Relaxed structures from a DFT study of WB (I41/amd)

They can include metastable forms and reference structures, such as a clean host or a free molecule. Learned potentials proposed many of the starting structures, and made any amorphous part.

A crystal (WB), relaxed in rev-vdW-DF2:
{"group": "Cmcm", "cell": {"a": 3.173, "b": 8.493, "c": 3.094}, "sites": [["B", "4c", 0, 0.439, 0.25], ["W", "4c", 0, 0.145, 0.25]]}

A crystal (WB), relaxed in rev-vdW-DF2:
{"group": "I4_1/amd", "origin": 2, "cell": {"a": 3.136, "c": 16.951}, "sites": [["B", "8e", 0, 0.25, 0.0311], ["W", "8e", 0, 0.25, 0.178]]}
